Relaxed point defects in AlCuP2Se6 (R3)

Each is one defect in a periodic cell, named by the atoms that it adds and removes. Nearby atoms may have rearranged, and its site needn't be the most stable one. Unless it was free, the lattice is the bulk crystal's, which may come from another functional.

One Cu vacancy (Al5Cu4P10Se30, charge -1), loosely relaxed in r2SCAN+rVV10:
49
Lattice="0 -7.2766 -6.709 9.4526 -5.4574 0 -3.1509 -9.0957 6.709" pbc="T T T"
Se 5.154 -12.745 -5.055
Se 8.474 -10.987 -5.057
Se 5.273 -9.007 -5.079
Se 1.995 -7.309 -5.092
Se 8.445 -14.445 -5.04
Se 2.163 -10.999 -5.049
P 3.148 -9.099 -4.536
Al 3.16 -12.734 -3.521
Al 0.047 -7.228 -3.499
P 6.321 -14.542 -2.31
P 3.184 -9.06 -2.33
P -0.017 -3.685 -2.32
Cu 3.157 -16.368 -2.097
Cu 0.023 -10.929 -2.12
Cu 6.306 -10.916 -2.077
Se 4.314 -7.298 -1.758
Se 7.19 -16.487 -1.675
Se 4.196 -14.321 -1.668
Se 1.267 -12.843 -1.684
Se 7.595 -12.81 -1.684
Se 4.014 -11.037 -1.7
Se 1.052 -8.883 -1.688
Se 7.303 -8.847 -1.681
Se 0.947 -5.547 -1.748
Se 2.171 -14.611 1.648
Se -1.049 -12.65 1.63
Se 1.988 -10.934 1.635
Se 5.103 -16.379 1.674
Se 5.292 -12.643 1.655
Se -0.967 -9.192 1.689
Se 5.338 -9.16 1.673
Se 2.136 -7.21 1.671
Se -1.13 -5.472 1.673
P 6.278 -18.172 2.182
P 3.156 -12.723 2.177
P 0.006 -7.288 2.201
P 6.318 -7.259 2.192
Al 3.082 -16.374 3.218
Al 0.018 -10.994 3.214
Al 6.311 -10.922 3.197
P 3.104 -12.711 4.385
P 0.005 -7.303 4.408
Cu 6.296 -14.57 4.61
Se 4.008 -14.642 5.021
Se 1.017 -12.604 4.975
Se -1.915 -11.032 5.01
Se 4.423 -11.001 5.001
Se 0.872 -9.255 5.035
Se -2.118 -7.065 5.042

One Al vacancy (Al4Cu5P10Se30, charge -1), loosely relaxed in r2SCAN+rVV10:
49
Lattice="0 -7.2766 -6.709 9.4526 -5.4574 0 -3.1509 -9.0957 6.709" pbc="T T T"
Se 5.25 -12.835 -5.133
Se 2.277 -11.05 -5.142
Se 5.068 -8.807 -5.137
Se 8.139 -10.889 -4.916
Se -0.491 -9.536 -4.841
Se 1.141 -7.637 -4.839
P 6.417 -14.586 -4.491
P 2.981 -9.057 -4.487
Al 3.213 -12.718 -3.444
Cu 6.683 -10.91 -2.809
Cu -0.061 -10.639 -2.616
P 6.364 -14.493 -2.269
P 3.124 -9.143 -2.265
P 0.018 -3.64 -2.24
Cu 3.144 -16.384 -2.12
Cu 3.102 -5.438 -2.001
Se 4.348 -10.988 -1.921
Se 1.178 -12.645 -1.801
Se 7.2 -16.463 -1.658
Se 4.175 -14.349 -1.726
Se 4.38 -7.357 -1.707
Se 7.561 -12.838 -1.639
Se 7.341 -8.852 -1.644
Se 0.847 -5.493 -1.514
Se 1.199 -9.035 -1.341
Se -0.979 -9.16 1.642
Se -1.21 -5.525 1.6
Se 5.118 -16.339 1.738
Se 2.137 -14.6 1.709
Se -1.128 -12.76 1.671
Se 5.271 -12.646 1.693
Se 1.999 -10.938 1.692
Se 5.416 -9.186 1.657
Se 2.18 -7.165 1.658
P 6.182 -18.22 2.248
P 3.15 -12.721 2.239
P 0.043 -7.277 2.165
Al -0.051 -10.967 3.165
Al 3.127 -16.356 3.257
Al 6.317 -10.91 3.259
Cu 6.3 -14.505 4.388
P 3.159 -12.72 4.444
P 0.054 -7.212 4.367
Se 1.023 -12.485 5.04
Se -1.887 -10.931 4.963
Se 0.868 -9.162 5.042
Se -2.079 -7.04 5.009
Se 4.058 -14.655 5.06
Se 4.423 -10.983 5.055

One Al vacancy (Al4Cu5P10Se30, charge -3), relaxed in r2SCAN+rVV10:
49
Lattice="0 -7.2766 -6.709 9.4526 -5.4574 0 -3.1509 -9.0957 6.709" pbc="T T T"
Se 8.373 -14.5 -5.152
Se 5.118 -12.804 -5.104
Se 8.525 -10.946 -5.114
Se 2.048 -7.316 -5.111
Se 2.191 -10.975 -5.043
Se 5.347 -9.126 -4.998
P 3.158 -9.029 -4.556
Al 3.193 -12.697 -3.532
P 6.325 -14.491 -2.348
P 3.104 -9.122 -2.331
P 0.04 -3.682 -2.307
Cu 3.174 -16.382 -2.224
Cu 6.363 -10.958 -2.149
Cu 0.016 -10.875 -2.088
Cu 3.12 -5.487 -2.098
Se 7.163 -16.474 -1.719
Se 4.175 -14.343 -1.714
Se 7.572 -12.867 -1.668
Se 1.249 -12.806 -1.707
Se 4.073 -11.052 -1.724
Se 7.353 -8.887 -1.687
Se 4.408 -7.399 -1.712
Se 1.089 -8.884 -1.587
Se 0.864 -5.525 -1.565
Se -1.041 -12.591 1.65
Se 2.106 -7.158 1.647
Se 2.086 -14.626 1.729
Se 5.262 -12.702 1.69
Se 2.002 -10.955 1.666
Se 5.194 -9.178 1.735
Se -0.978 -9.148 1.654
Se -1.164 -5.423 1.66
Se 5.204 -16.289 1.755
P 6.35 -7.304 2.133
P 6.254 -18.215 2.172
P 3.134 -12.761 2.225
P -0.02 -7.236 2.168
Al 3.155 -16.452 3.174
Al -0.039 -10.921 3.195
Al 6.281 -10.884 3.181
P 3.138 -12.741 4.432
P 0.001 -7.261 4.375
Cu 6.279 -14.539 4.599
Se 1.008 -12.518 5.043
Se -1.895 -10.975 5.007
Se 4.4 -11.002 5.034
Se 0.897 -9.206 4.977
Se -2.12 -7.041 5.029
Se 4.004 -14.672 5.077

One Al vacancy (Al4Cu5P10Se30, charge -2, atomic moments summing to 0.8 μB), loosely relaxed in r2SCAN+rVV10:
49
Lattice="0 -7.2766 -6.709 9.4526 -5.4574 0 -3.1509 -9.0957 6.709" pbc="T T T"
Se 8.338 -14.44 -5.165
Se 2.186 -7.275 -5.053
Se 2.081 -10.957 -4.929
Se 8.386 -10.981 -4.871
Se 5.383 -9.181 -4.874
P 3.153 -9.036 -4.449
Al 3.106 -12.766 -3.445
Cu 0.124 -10.149 -3.438
Al 6.339 -7.316 -3.363
Cu 6.399 -10.911 -3.297
P 6.284 -14.493 -2.363
P 3.159 -9.15 -2.241
P 0.026 -3.685 -2.163
Cu 3.132 -5.481 -1.979
Se 7.346 -16.368 -1.833
Se 7.347 -12.716 -1.766
Se 4.326 -11.037 -1.84
Se 4.138 -14.405 -1.695
Se 1.143 -12.736 -1.735
Se 7.347 -8.964 -1.606
Se 4.409 -7.402 -1.599
Se 1.144 -9.13 -1.517
Se 0.87 -5.545 -1.482
Se 5.036 -5.554 1.585
Se -1.21 -5.522 1.64
Se -1.115 -12.686 1.711
Se 5.26 -12.692 1.739
Se 1.977 -11.013 1.714
Se -0.995 -9.197 1.682
Se 5.207 -9.224 1.718
Se 2.095 -7.201 1.651
Se 5.175 -16.311 1.827
Se 2.064 -14.649 1.86
P 6.269 -7.324 2.129
P -0.023 -7.294 2.199
P 6.221 -18.195 2.328
P 3.148 -12.785 2.306
Al -0.047 -10.962 3.238
Al 6.31 -10.876 3.254
P 0.045 -7.259 4.407
P 3.172 -12.742 4.513
Cu 3.165 -9.166 4.491
Cu 6.312 -14.542 4.637
Se 0.897 -9.238 4.997
Se 1.035 -12.517 5.131
Se -1.875 -10.984 5.085
Se 4.452 -10.998 5.11
Se -2.088 -7.044 5.066
Se 4.043 -14.68 5.166

One P vacancy (Al5Cu5P9Se30, charge +1), loosely relaxed in r2SCAN+rVV10:
49
Lattice="0 -7.2766 -6.709 9.4526 -5.4574 0 -3.1509 -9.0957 6.709" pbc="T T T"
Se 5.329 -12.754 -5.115
Se 2.32 -10.99 -5.132
Se 1.902 -7.304 -5.091
Se 8.46 -14.382 -5.027
Se 8.482 -10.983 -4.966
Se 5.361 -8.969 -4.995
P 3.24 -9.05 -4.526
P 6.335 -14.586 -4.43
Cu 0.254 -10.659 -3.903
Al 3.479 -12.627 -3.591
Al 6.278 -7.289 -3.341
Al 0.004 -7.207 -3.326
P 3.096 -9.072 -2.322
P 6.316 -14.535 -2.212
P -0.02 -3.708 -2.197
Cu 3.133 -16.336 -1.953
Cu 6.216 -10.912 -1.936
Se 0.929 -9.177 -1.889
Se 0.161 -14.399 -1.791
Se 3.902 -11.076 -1.662
Se 4.217 -7.316 -1.695
Se 4.173 -14.261 -1.637
Se 7.543 -12.777 -1.581
Se 7.283 -8.869 -1.555
Se 0.984 -5.563 -1.629
Se 7.186 -16.401 -1.544
Se -2.244 -14.303 -1.476
Se 2.308 -14.619 1.658
Se -1.045 -12.458 1.679
Se 1.957 -10.892 1.688
Se 5.169 -16.353 1.813
Se 5.319 -12.6 1.773
Se 5.354 -9.186 1.752
Se -0.932 -8.967 1.926
Se 2.207 -7.163 1.934
Cu 0.021 -14.49 2.038
Se -1.009 -5.325 2.015
P 6.256 -18.182 2.307
P 3.187 -12.618 2.261
P 0.119 -7.17 2.553
Al 0.033 -10.871 3.345
Al 6.312 -10.85 3.405
P 3.13 -12.675 4.469
Cu 6.299 -14.55 4.711
Se 3.998 -14.633 5.095
Se 1.027 -12.534 5.05
Se -1.934 -11.039 5.126
Se 4.432 -10.971 5.157
Se 0.912 -9.399 5.252

One P vacancy (Al5Cu5P9Se30, charge -1, atomic moments summing to 1.5 μB), loosely relaxed in r2SCAN+rVV10:
49
Lattice="0 -7.2766 -6.709 9.4526 -5.4574 0 -3.1509 -9.0957 6.709" pbc="T T T"
Se 2.212 -10.977 -4.952
Se 5.173 -12.742 -4.894
Se 8.467 -10.96 -4.874
Se 5.311 -8.989 -4.929
Se 1.98 -7.285 -4.94
Se 8.417 -14.547 -4.848
P 3.181 -9.056 -4.407
P 6.241 -14.543 -4.299
Cu -0.013 -11.044 -3.49
Al 3.093 -12.819 -3.319
Al 0.032 -7.295 -3.315
P 3.145 -9.108 -2.196
P 6.255 -14.593 -2.094
P 0.065 -3.628 -2.101
Se 0.935 -12.799 -2
Cu 6.321 -10.915 -1.898
Cu 3.173 -5.444 -1.92
Se 7.286 -16.457 -1.57
Se 4.024 -11.049 -1.56
Se 1.023 -9.027 -1.641
Se 4.143 -14.414 -1.527
Se 7.559 -12.843 -1.527
Se 7.359 -8.863 -1.511
Se 4.426 -7.364 -1.544
Se 0.892 -5.618 -1.483
Se 1.938 -10.966 1.626
Se 2.156 -14.662 1.734
Se 5.259 -12.635 1.677
Se -0.998 -12.662 1.806
Se 5.223 -16.333 1.878
Se 5.228 -9.176 1.873
Se -0.957 -9.051 1.912
Se -1.083 -5.567 1.913
Se 2.016 -7.266 1.957
P 3.114 -12.748 2.209
P 6.371 -18.21 2.397
Cu 6.38 -14.469 3.212
Al -0.026 -10.839 3.335
Cu 3.019 -9.143 3.269
P -0.025 -7.275 3.316
Al 3.155 -16.33 3.365
Al 6.36 -10.959 3.387
P 3.156 -12.69 4.423
Se 0.998 -8.985 4.704
Se -2.031 -7.344 4.711
Se 4.233 -10.824 4.921
Se 4.186 -14.548 5.016
Se 1.044 -12.478 5.13
Se -1.94 -10.944 5.155

One P vacancy (Al5Cu5P9Se30, charge -3), loosely relaxed in r2SCAN+rVV10:
49
Lattice="0 -7.2766 -6.709 9.4526 -5.4574 0 -3.1509 -9.0957 6.709" pbc="T T T"
Se 2.181 -10.988 -5.053
Se 8.408 -14.47 -4.977
Se 8.481 -10.988 -4.978
Se 5.272 -8.991 -5.037
Se 1.985 -7.282 -5.015
Se 5.148 -12.757 -4.95
P 3.137 -9.097 -4.507
P 6.278 -14.561 -4.405
Al 3.034 -12.846 -3.494
Al -0.003 -7.297 -3.448
P 3.149 -9.119 -2.294
Cu 3.11 -16.4 -2.181
P 6.29 -14.585 -2.191
P 0.011 -3.616 -2.241
Cu 0.043 -10.956 -2.118
Cu 3.151 -5.445 -2.057
Cu 6.303 -10.927 -2.017
Se 1.143 -12.962 -1.924
Se 4.015 -11.04 -1.654
Se 4.405 -7.362 -1.681
Se 7.216 -16.503 -1.581
Se 4.149 -14.364 -1.607
Se 7.565 -12.832 -1.604
Se 1.031 -8.887 -1.634
Se 7.324 -8.867 -1.637
Se 0.865 -5.577 -1.606
Se 5.289 -12.655 1.628
Se 1.971 -10.943 1.579
Se 5.161 -16.4 1.692
Se 2.168 -14.634 1.651
Se -1.016 -12.664 1.711
Se 5.312 -9.169 1.762
Se -0.961 -9.019 1.839
Se 1.972 -7.231 1.844
Se -1.037 -5.561 1.876
P 3.154 -12.711 2.138
P 6.327 -18.188 2.255
Al 3.15 -16.352 3.202
Al 6.425 -10.987 3.22
Al -0.008 -10.773 3.171
P -0.008 -7.279 3.174
P 3.145 -12.704 4.353
Cu 6.31 -14.51 4.573
Se 0.815 -9.049 4.734
Se -1.947 -7.103 4.789
Se 4.024 -14.657 5.002
Se 1.037 -12.488 5.013
Se 4.403 -11 5.001
Se -1.899 -10.968 5.067

One P vacancy (Al5Cu5P9Se30, charge -5), loosely relaxed in r2SCAN+rVV10:
49
Lattice="0 -7.2766 -6.709 9.4526 -5.4574 0 -3.1509 -9.0957 6.709" pbc="T T T"
Se 2.222 -10.999 -5.091
Se 5.279 -8.982 -5.031
Se 1.97 -7.265 -4.995
Se 8.407 -14.497 -4.919
Se 5.207 -12.724 -4.867
Se 8.453 -10.983 -4.921
P 3.133 -9.091 -4.516
P 6.268 -14.572 -4.345
Al 2.978 -12.89 -3.534
Al -0.012 -7.302 -3.417
P 3.17 -9.124 -2.301
P 0.022 -3.588 -2.214
P 6.282 -14.613 -2.134
Cu 3.134 -5.464 -2.116
Cu 3.071 -16.411 -2.02
Cu 0.062 -10.946 -1.986
Cu 6.342 -10.926 -1.997
Se 1.224 -12.916 -1.891
Se 4.416 -7.35 -1.709
Se 7.219 -16.554 -1.578
Se 4.103 -14.349 -1.604
Se 7.574 -12.846 -1.574
Se 4.055 -11.015 -1.649
Se 1.058 -8.867 -1.624
Se 7.325 -8.855 -1.629
Se 0.863 -5.567 -1.592
Se 2.179 -14.662 1.643
Se 5.285 -12.649 1.606
Se 1.948 -10.968 1.562
Se -0.947 -9.15 1.63
Se 2.062 -7.118 1.584
Se -1.176 -5.499 1.65
Se 5.174 -16.407 1.701
Se -1 -12.706 1.779
Se 5.242 -9.142 1.837
P 3.154 -12.725 2.126
P 6.345 -18.195 2.286
P -0.023 -7.255 2.888
Al 3.162 -16.357 3.205
Al 6.473 -11.031 3.208
Al 0.022 -10.675 3.182
P 3.125 -12.707 4.342
Cu 6.294 -14.487 4.671
Se 0.781 -9.117 4.846
Se -1.998 -7.064 4.841
Se 4.009 -14.67 4.993
Se 1.026 -12.53 4.999
Se 4.374 -11.017 4.99
Se -1.862 -10.933 5.063

One P vacancy (Al5Cu5P9Se30, charge +2, atomic moments summing to 0.8 μB), loosely relaxed in r2SCAN+rVV10:
49
Lattice="0 -7.2766 -6.709 9.4526 -5.4574 0 -3.1509 -9.0957 6.709" pbc="T T T"
Se 5.325 -12.716 -5.097
Se 1.901 -7.317 -5.093
Se 8.465 -14.394 -5.03
Se 8.47 -10.971 -5.003
Se 5.3 -9.034 -4.997
Se 2.137 -11.01 -4.928
P 6.338 -14.567 -4.474
P 3.194 -9.064 -4.47
Al 3.504 -12.652 -3.527
Cu 0.021 -10.707 -3.495
Al 6.277 -7.3 -3.374
Al 0.007 -7.15 -3.367
P 6.392 -14.511 -2.256
P 3.133 -9.082 -2.276
P -0.012 -3.688 -2.235
Cu 3.114 -16.306 -2.064
Cu 6.239 -10.906 -1.945
Se 0.144 -14.391 -1.777
Se 0.942 -9.092 -1.817
Se 7.417 -16.402 -1.725
Se 4.236 -7.322 -1.665
Se 1.01 -5.535 -1.671
Se 4.282 -14.322 -1.575
Se 7.591 -12.755 -1.594
Se 3.936 -11.098 -1.61
Se 7.295 -8.856 -1.581
Se -2.27 -14.292 -1.502
Se 2.283 -14.624 1.646
Se -1.05 -12.438 1.64
Se 5.14 -16.37 1.747
Se 1.948 -10.902 1.669
Se 5.354 -9.176 1.725
Se 5.306 -12.624 1.75
Se -0.916 -8.944 1.905
Cu -0.005 -14.478 2.034
Se 2.264 -7.225 2.022
Se -0.991 -5.34 1.964
P 3.17 -12.629 2.248
P 6.254 -18.174 2.267
P 0.155 -7.181 2.57
Al 0.027 -10.87 3.339
Al 6.284 -10.893 3.354
P 3.128 -12.675 4.458
Cu 6.285 -14.544 4.69
Se 3.989 -14.641 5.083
Se 1.028 -12.517 5.054
Se -1.932 -11.024 5.104
Se 4.412 -10.946 5.117
Se 0.914 -9.392 5.247

One P vacancy (Al5Cu5P9Se30, charge -2, atomic moments summing to 0.8 μB), loosely relaxed in r2SCAN+rVV10:
49
Lattice="0 -7.2766 -6.709 9.4526 -5.4574 0 -3.1509 -9.0957 6.709" pbc="T T T"
Se 5.166 -12.738 -4.869
Se 2.21 -10.98 -4.94
Se 8.481 -10.965 -4.855
Se 5.311 -8.989 -4.919
Se 1.992 -7.276 -4.927
Se 8.435 -14.542 -4.828
P 3.18 -9.053 -4.39
P 6.251 -14.541 -4.293
Cu -0.012 -11.13 -3.638
Al 3.066 -12.846 -3.314
Al 0.042 -7.306 -3.302
P 3.152 -9.089 -2.177
P 6.255 -14.602 -2.089
P 0.068 -3.625 -2.095
Se 0.928 -12.791 -2.009
Cu 6.321 -10.921 -1.879
Cu 3.174 -5.443 -1.899
Se 7.31 -16.456 -1.58
Se 1.06 -8.953 -1.576
Se 4.457 -7.348 -1.551
Se 4.136 -14.422 -1.525
Se 7.558 -12.851 -1.515
Se 4.021 -11.036 -1.549
Se 7.362 -8.863 -1.513
Se 0.891 -5.621 -1.477
Se 2.149 -14.66 1.731
Se 5.261 -12.604 1.669
Se 1.933 -10.96 1.65
Se -0.989 -12.672 1.819
Se 5.219 -16.341 1.869
Se 5.247 -9.163 1.872
Se -0.935 -9.078 1.902
Se 2.003 -7.253 1.944
Se -1.129 -5.629 1.855
P 3.115 -12.749 2.21
P 6.378 -18.206 2.404
Cu 6.38 -14.399 3.11
Cu 2.971 -9.17 3.242
P -0.036 -7.285 3.314
Al 3.161 -16.318 3.358
Al 6.382 -10.945 3.384
Al -0.034 -10.823 3.36
P 3.165 -12.697 4.426
Se 0.956 -8.989 4.732
Se -2.06 -7.325 4.705
Se 4.237 -10.837 4.919
Se 4.168 -14.567 5.019
Se 1.052 -12.478 5.133
Se -1.935 -10.95 5.17

One P vacancy (Al5Cu5P9Se30, charge -4, atomic moments summing to 0.7 μB), relaxed in r2SCAN+rVV10:
49
Lattice="0 -7.2766 -6.709 9.4526 -5.4574 0 -3.1509 -9.0957 6.709" pbc="T T T"
Se 2.197 -10.987 -5.074
Se 5.27 -8.982 -5.037
Se 1.978 -7.271 -5.008
Se 8.406 -14.482 -4.94
Se 5.18 -12.737 -4.906
Se 8.464 -10.985 -4.941
P 3.131 -9.091 -4.51
P 6.271 -14.566 -4.373
Al 3.002 -12.863 -3.519
Al -0.005 -7.301 -3.431
P 3.159 -9.119 -2.296
P 6.284 -14.597 -2.16
P 0.019 -3.603 -2.223
Cu 3.097 -16.414 -2.06
Cu 3.143 -5.454 -2.094
Cu 0.057 -10.944 -2.013
Cu 6.325 -10.927 -2.007
Se 1.183 -12.933 -1.916
Se 4.035 -11.027 -1.657
Se 4.411 -7.355 -1.692
Se 7.216 -16.53 -1.585
Se 4.124 -14.354 -1.609
Se 7.571 -12.839 -1.588
Se 1.047 -8.87 -1.62
Se 7.326 -8.86 -1.628
Se 0.866 -5.571 -1.593
Se 2.177 -14.649 1.648
Se 5.288 -12.655 1.612
Se 1.964 -10.959 1.56
Se 5.167 -16.403 1.698
Se -1.012 -12.692 1.745
Se -0.957 -9.084 1.727
Se 2.017 -7.184 1.714
Se 5.275 -9.155 1.804
Se -1.103 -5.534 1.755
P 3.157 -12.717 2.128
P 6.333 -18.19 2.275
P -0.013 -7.274 3.023
Al 3.156 -16.355 3.207
Al 6.45 -11.01 3.206
Al 0.011 -10.731 3.164
P 3.133 -12.705 4.345
Cu 6.294 -14.497 4.629
Se 0.807 -9.085 4.763
Se -1.976 -7.086 4.802
Se 4.01 -14.663 4.998
Se 1.028 -12.506 5.002
Se 4.396 -11.017 4.997
Se -1.883 -10.946 5.057

One Se vacancy (Al5Cu5P10Se29, charge -2), loosely relaxed in r2SCAN+rVV10:
49
Lattice="0 -7.2766 -6.709 9.4526 -5.4574 0 -3.1509 -9.0957 6.709" pbc="T T T"
Se 8.516 -10.979 -5.16
Se 5.306 -8.984 -5.063
Se 8.338 -14.597 -4.994
Se 5.119 -12.806 -5.021
Se 2.184 -10.976 -5.038
Se 2.029 -7.256 -4.958
P 3.201 -9.131 -4.452
P 6.236 -14.554 -4.272
Al -0.094 -7.381 -3.678
Al 3.162 -12.775 -3.46
P 3.217 -9.161 -2.245
P 6.242 -14.413 -2.059
Cu 6.434 -10.904 -2.021
Cu -0.083 -10.832 -1.978
P 0.106 -3.878 -2.043
Se 3.981 -14.513 -1.776
Se 4.323 -7.317 -1.781
Se 1.176 -12.772 -1.708
Se 8.375 -12.183 -1.691
Se 4.177 -11.15 -1.691
Se 1.078 -8.829 -1.669
Se 7.059 -16.489 -1.64
Se 7.389 -8.792 -1.593
Se 2.27 -14.675 1.647
Se -0.997 -9.165 1.64
Se 2.052 -7.105 1.582
Se 5.283 -12.655 1.72
Se 1.978 -10.907 1.707
Se -1.211 -5.442 1.697
Se 5.206 -16.469 1.778
Se -1.029 -12.684 1.774
Se 5.265 -9.153 1.765
P 3.159 -12.703 2.232
P -0.057 -7.25 2.166
P 6.28 -18.287 2.438
Cu 0.234 -14.52 2.912
Al 3.204 -16.456 3.3
Al -0.071 -10.906 3.294
Al 6.268 -10.87 3.276
Cu 3.048 -9.243 4.126
P 3.069 -12.762 4.44
P -0.039 -7.264 4.378
Cu 6.261 -14.502 4.515
Se 0.914 -12.726 4.913
Se -1.952 -10.939 4.976
Se 0.85 -9.204 5.019
Se 4.009 -14.672 5.062
Se 4.289 -11.008 5.055
Se -2.143 -7.038 5.064

One Se vacancy (Al5Cu5P10Se29, charge -4), loosely relaxed in r2SCAN+rVV10:
49
Lattice="0 -7.2766 -6.709 9.4526 -5.4574 0 -3.1509 -9.0957 6.709" pbc="T T T"
Se 1.973 -7.344 -5.166
Se 5.255 -8.895 -5.131
Se 8.478 -14.642 -4.875
Se 8.306 -10.943 -4.837
P 3.152 -9.071 -4.435
Al 0.014 -7.289 -3.593
Al 3.027 -12.442 -3.434
Cu -0.577 -11.093 -3.375
Cu 6.846 -10.869 -2.777
P 6.154 -14.534 -2.243
P 3.059 -9.272 -2.151
Se 4.557 -11 -2.103
Cu 3.086 -16.417 -2.008
Se 1.235 -11.704 -2.013
Cu 3.084 -5.708 -2.016
P 0.174 -3.796 -2.047
P 0.15 -14.454 -1.922
Se 4.559 -7.543 -1.753
Se 7.085 -16.459 -1.651
Se 4.014 -14.333 -1.671
Se 7.568 -12.932 -1.66
Se 7.459 -8.846 -1.638
Se 1.096 -6.887 -1.597
Se 2.398 -3.655 1.356
Se 5.142 -5.618 1.548
Se 2.194 -14.663 1.649
Se -1.077 -12.662 1.689
Se 5.263 -12.67 1.719
Se 1.973 -10.969 1.684
Se 5.317 -9.274 1.71
Se -0.88 -9.096 1.721
Se -1.209 -5.588 1.748
Se 5.184 -16.434 1.752
Se 2.147 -7.098 1.876
P 3.124 -12.761 2.215
P 6.23 -7.35 2.25
P 6.325 -18.186 2.467
P 0.07 -7.272 2.544
Al 3.166 -16.46 3.241
Al -0.048 -10.926 3.237
Al 6.279 -10.962 3.332
Cu 6.274 -14.514 4.431
P 3.068 -12.807 4.416
Se 4.038 -14.712 5.02
Se 0.9 -12.696 4.964
Se -1.905 -10.918 4.968
Se 0.817 -9.361 5.013
Se 4.32 -11.056 5.076
Se -2.153 -7.069 5.078

One Se vacancy (Al5Cu5P10Se29, charge -1, atomic moments summing to 0.7 μB), loosely relaxed in r2SCAN+rVV10:
49
Lattice="0 -7.2766 -6.709 9.4526 -5.4574 0 -3.1509 -9.0957 6.709" pbc="T T T"
Se 8.508 -10.977 -5.078
Se 5.311 -8.976 -5.063
Se 8.349 -14.593 -5.039
Se 5.133 -12.773 -4.987
Se 2.181 -10.964 -5.023
Se 2.023 -7.238 -4.956
P 3.204 -9.112 -4.467
P 6.259 -14.54 -4.311
Al -0.092 -7.426 -3.655
Al 3.153 -12.761 -3.444
P 3.214 -9.099 -2.26
P 6.26 -14.477 -2.083
P 0.073 -3.871 -2.094
Cu 6.362 -10.872 -2.04
Cu -0.038 -10.829 -2.008
Se 4.013 -14.51 -1.752
Se 4.327 -7.283 -1.759
Se 1.194 -12.778 -1.677
Se 7.97 -12.507 -1.723
Se 4.092 -11.082 -1.652
Se 1.07 -8.797 -1.672
Se 7.124 -16.505 -1.62
Se 7.371 -8.811 -1.62
Se 2.276 -14.651 1.632
Se 2.077 -7.128 1.616
Se 5.295 -12.637 1.691
Se 1.999 -10.871 1.744
Se -1 -9.165 1.691
Se -1.173 -5.446 1.698
Se 5.208 -16.427 1.761
Se -1.024 -12.654 1.761
Se 5.27 -9.145 1.781
P 3.178 -12.686 2.226
P -0.037 -7.255 2.197
P 6.282 -18.238 2.414
Cu 0.219 -14.479 2.848
Al 3.194 -16.424 3.292
Al -0.045 -10.908 3.317
Al 6.288 -10.893 3.271
Cu 3.069 -9.232 3.978
P 3.098 -12.746 4.434
P -0.026 -7.272 4.406
Cu 6.299 -14.58 4.537
Se 0.946 -12.714 4.92
Se 4.305 -10.987 5.045
Se 0.899 -9.196 5.033
Se 4.029 -14.659 5.057
Se -1.93 -11.025 5.055
Se -2.146 -7.077 5.066

One Se vacancy (Al5Cu5P10Se29, charge -3, atomic moments summing to 0.7 μB), loosely relaxed in r2SCAN+rVV10:
49
Lattice="0 -7.2766 -6.709 9.4526 -5.4574 0 -3.1509 -9.0957 6.709" pbc="T T T"
Se 1.976 -7.343 -5.192
Se 5.275 -8.902 -5.15
Se 8.503 -14.664 -4.846
Se 8.31 -10.938 -4.837
P 3.17 -9.059 -4.483
Al 0.026 -7.276 -3.603
Al 3.105 -12.507 -3.445
Cu -0.516 -11.135 -3.35
Cu 6.84 -10.883 -2.759
P 6.179 -14.535 -2.235
P 3.064 -9.245 -2.227
Se 4.541 -10.992 -2.095
Cu 3.088 -16.407 -2.019
P 0.098 -14.447 -2.047
Se 1.224 -11.886 -1.96
Cu 3.088 -5.666 -2.014
P 0.169 -3.775 -2.049
Se 4.037 -14.331 -1.66
Se 7.586 -12.934 -1.652
Se 4.514 -7.537 -1.736
Se 7.08 -16.472 -1.646
Se 7.451 -8.849 -1.636
Se 1.117 -6.879 -1.605
Se 2.372 -3.676 1.415
Se 5.165 -5.621 1.551
Se 5.181 -16.43 1.748
Se 2.186 -14.657 1.673
Se -1.071 -12.662 1.703
Se 5.26 -12.687 1.745
Se 1.981 -10.955 1.714
Se 5.313 -9.267 1.709
Se -0.899 -9.116 1.686
Se -1.22 -5.562 1.725
Se 2.148 -7.111 1.848
P 3.119 -12.76 2.238
P 6.247 -7.36 2.262
P 0.049 -7.278 2.441
P 6.323 -18.178 2.463
Al 3.168 -16.469 3.243
Al -0.058 -10.915 3.243
Al 6.25 -10.957 3.326
Cu 6.243 -14.49 4.447
P 3.06 -12.796 4.441
Se 4.008 -14.713 5.043
Se 0.893 -12.647 4.997
Se -1.919 -10.891 4.967
Se 0.82 -9.287 5.05
Se 4.318 -11.05 5.094
Se -2.154 -7.049 5.083

One interstitial Cu atom (Al5Cu6P10Se30, charge +1), relaxed in r2SCAN+rVV10:
51
Lattice="0 -7.2766 -6.709 9.4526 -5.4574 0 -3.1509 -9.0957 6.709" pbc="T T T"
Se 8.455 -14.359 -5.104
Se 2.328 -11.07 -5.087
Se 1.99 -7.295 -5.051
Se 5.218 -12.777 -5.02
Se 8.482 -10.966 -4.996
Se 5.31 -9.037 -5.038
P 3.188 -9.057 -4.511
Al 3.235 -12.806 -3.443
Al 0.05 -7.225 -3.446
P 6.347 -14.591 -2.286
P 3.173 -9.111 -2.302
P 0.021 -3.635 -2.288
Cu 6.343 -10.935 -2.13
Cu 3.188 -5.475 -2.098
Cu 3.185 -16.405 -2.041
Cu 0.039 -10.942 -2.047
Se 1.309 -12.847 -1.659
Se 7.588 -12.845 -1.67
Se 4.059 -11.049 -1.669
Se 1.056 -8.877 -1.655
Se 4.434 -7.386 -1.676
Se 7.204 -16.532 -1.645
Se 4.231 -14.365 -1.622
Se 7.353 -8.885 -1.647
Se 0.905 -5.571 -1.636
Se -1.231 -5.566 1.611
Se 5.194 -16.367 1.684
Se 2.161 -14.631 1.704
Se -0.99 -12.668 1.69
Se 5.282 -12.697 1.699
Se 2.036 -10.927 1.69
Se -0.953 -9.174 1.684
Se 5.348 -9.222 1.687
Se 2.194 -7.192 1.664
Cu 0.042 -3.662 2.009
P 6.333 -18.172 2.216
P 3.154 -12.742 2.227
P 0.077 -7.316 2.209
P 6.306 -7.326 2.214
Al 3.188 -16.381 3.206
Al 0.036 -10.94 3.219
Al 6.264 -10.97 3.264
P 3.162 -12.759 4.433
P 0.038 -7.291 4.419
Cu 6.32 -14.568 4.607
Se 4.039 -14.694 5.063
Se 1.048 -12.521 5.077
Se -1.866 -11.008 5.05
Se 4.427 -11.039 5.086
Se 0.899 -9.231 5.061
Se -2.086 -7.072 5.058
